Relaxed structures from a DFT study of the reaction O-H* + SiH2I2 → O-SiHI2* + H2 (first ligand exchange) on amorphous SiO2 with 4.1 OH per nm²

They can include metastable forms, forms that only their symmetry keeps from distorting, and reference structures, such as a clean host or a free molecule. Many lattices were held, and may come from another functional. Learned potentials proposed many of the starting structures, and made any amorphous part.

A slab (12 H, 2 I, 60 O and 30 Si atoms), relaxed in r2SCAN+rVV10 with the first 34 atoms held:
104
Lattice="12.0481 0 0 -0.1842 12.0409 0 0 0 27.5" pbc="T T F"
H 6.495 8.504 6
H 1.397 2.37 6.221
H 5.891 4.253 6.189
H 11.44 11.547 6.236
O 0.269 11.59 6.618
O 0.771 2.226 6.933
O 8.161 3.645 7.092
H 10.634 4.226 7.212
Si 6.606 3.958 7.436
Si 6.571 8.685 7.449
Si 0.771 0.764 7.654
O 7.192 10.182 7.744
H 2.94 4.14 7.884
Si 9.444 3.98 8.027
O 5.941 2.668 8.148
O 7.549 7.546 8.092
O 5.076 8.57 8.086
O 2.237 0.405 8.21
O 6.488 5.182 8.481
O 9.145 0.083 8.704
O 11.695 0.874 8.784
O 9.067 5.368 8.81
O 3.884 10.753 8.875
O 9.703 2.679 8.951
Si 7.654 6.183 8.968
Si 7.948 10.878 9
Si 3.326 0.06 9.346
Si 10.2 1.178 9.301
Si 4.285 9.267 9.312
O 8.806 9.659 9.647
O 2.968 8.441 9.835
O 6.863 11.426 10.101
O 5.329 9.28 10.562
O 2.308 11.819 10.685
Si 3.017 4.295 9.33
O 3.013 5.891 9.462
O 4.473 1.163 9.662
Si 5.369 2.514 9.672
O 4.386 3.746 9.993
O 1.806 3.594 10.154
O 7.319 6.42 10.535
Si 2.853 7.021 10.574
O 6.534 2.615 10.813
O 10.357 1.095 10.903
Si 9.2 9.467 11.211
O 1.409 6.796 11.281
O 10.693 9.989 11.472
O 11.734 3.28 11.566
O 4.136 7.028 11.58
Si 1.304 3.317 11.673
O 9.006 7.955 11.712
Si 7.112 11.486 11.705
O 9.048 3.176 11.781
Si 10.458 2.361 11.919
Si 4.963 8.402 11.912
O 7.975 0.854 12.045
Si 7.615 2.428 12.014
Si 7.657 7.081 11.966
Si 2.015 0.287 12.141
O 8.184 10.355 12.102
O 1.959 1.921 12.216
O 0.334 11.794 12.377
O 6.411 8 12.491
O 1.703 4.582 12.643
Si 1.182 6.13 12.748
O 5.868 11.317 12.724
O 3.967 9.259 12.848
Si 11.431 10.569 12.785
O 7.938 6.041 13.164
O 11.717 6.154 13.347
O 0.245 9.319 13.336
O 2.77 11.632 13.269
O 10.731 1.816 13.412
O 7.14 2.757 13.525
O 1.971 7.178 13.722
O 10.34 11.202 13.835
Si 3.376 10.283 13.956
Si 10.294 0.663 14.45
Si 1.177 8.466 14.361
Si 5.963 11.271 14.377
H 8.015 10.367 14.458
Si 8.242 6.449 14.724
O 9.695 7.202 14.733
Si 11.191 6.63 14.834
O 6.246 0.721 14.949
O 8.77 0.967 14.85
Si 7.387 1.86 14.886
O 2.281 9.514 14.882
O 7.141 10.25 14.851
O 4.579 10.679 14.938
H 7.019 8.311 15.145
O 7.102 7.371 15.369
O 0.142 7.789 15.413
O 8.378 5.094 15.615
O 11.25 0.719 15.753
O 11.105 5.363 15.849
H 9.288 4.934 15.928
I 1.714 2.909 15.969
H 11.869 4.784 15.988
H 7.548 3.707 16.075
O 7.271 2.773 16.186
Si -0.012 1.459 16.948
H 0.673 0.456 17.775
I 10.49 2.738 18.309

A slab (12 H, 2 I, 60 O and 30 Si atoms), relaxed in r2SCAN+rVV10 with the first 34 atoms held:
104
Lattice="12.0481 0 0 -0.1842 12.0409 0 0 0 27.5" pbc="T T F"
H 6.495 8.504 6
H 1.397 2.37 6.221
H 5.891 4.253 6.189
H 11.44 11.547 6.236
O 0.269 11.59 6.618
O 0.771 2.226 6.933
O 8.161 3.645 7.092
H 10.634 4.226 7.212
Si 6.606 3.958 7.436
Si 6.571 8.685 7.449
Si 0.771 0.764 7.654
O 7.192 10.182 7.744
H 2.94 4.14 7.884
Si 9.444 3.98 8.027
O 5.941 2.668 8.148
O 7.549 7.546 8.092
O 5.076 8.57 8.086
O 2.237 0.405 8.21
O 6.488 5.182 8.481
O 9.145 0.083 8.704
O 11.695 0.874 8.784
O 9.067 5.368 8.81
O 3.884 10.753 8.875
O 9.703 2.679 8.951
Si 7.654 6.183 8.968
Si 7.948 10.878 9
Si 3.326 0.06 9.346
Si 10.2 1.178 9.301
Si 4.285 9.267 9.312
O 8.806 9.659 9.647
O 2.968 8.441 9.835
O 6.863 11.426 10.101
O 5.329 9.28 10.562
O 2.308 11.819 10.685
Si 3.021 4.287 9.323
O 3.023 5.884 9.45
O 4.472 1.162 9.66
Si 5.364 2.514 9.665
O 4.388 3.747 9.993
O 1.813 3.557 10.124
O 7.332 6.41 10.541
Si 2.853 7.014 10.557
O 6.535 2.625 10.791
O 10.357 1.096 10.902
O 1.394 6.777 11.23
Si 9.178 9.496 11.222
O 11.751 3.268 11.542
O 10.65 10.047 11.513
Si 1.319 3.289 11.647
O 4.126 7.027 11.576
O 9.055 3.204 11.709
O 9.024 7.969 11.684
Si 7.091 11.508 11.714
Si 10.455 2.379 11.896
Si 4.974 8.387 11.914
O 7.977 0.875 12.029
Si 7.633 2.451 11.969
Si 7.698 7.08 11.961
Si 1.994 0.269 12.138
O 8.125 10.345 12.108
O 1.969 1.905 12.221
O 0.305 11.811 12.362
O 6.411 7.94 12.507
O 1.746 4.562 12.59
Si 1.167 6.09 12.684
O 5.835 11.41 12.74
Si 11.399 10.607 12.828
O 4.021 9.238 12.897
O 8.072 6.062 13.159
O 11.703 6.039 13.279
O 2.715 11.568 13.258
O 10.664 1.88 13.408
O 0.186 9.339 13.38
O 7.179 2.825 13.478
O 1.908 7.159 13.675
O 10.365 11.268 13.904
Si 3.338 10.246 13.972
Si 1.092 8.415 14.355
Si 5.877 11.422 14.397
Si 10.295 0.733 14.484
Si 8.414 6.551 14.682
O 8.718 0.935 14.82
Si 7.418 1.94 14.839
O 8.439 8.144 14.837
H 7.713 8.787 14.753
O 6.183 0.891 14.949
Si 11.446 6.204 14.904
O 2.255 9.425 14.875
O 7.081 10.466 14.939
O 4.511 10.77 14.942
I 4.237 4.674 15.034
H 7.948 10.893 14.981
O 9.869 6.039 15.149
O 0.048 7.656 15.357
H 5.466 7.594 15.637
O 0.1 5.003 15.736
O 7.307 5.82 15.655
O 11.226 0.86 15.794
H 7.494 3.878 15.954
H 1.02 5.108 15.995
O 7.537 2.923 16.101
Si 5.784 6.227 16.096
H 11.263 1.709 16.244
I 5.612 6.115 18.508
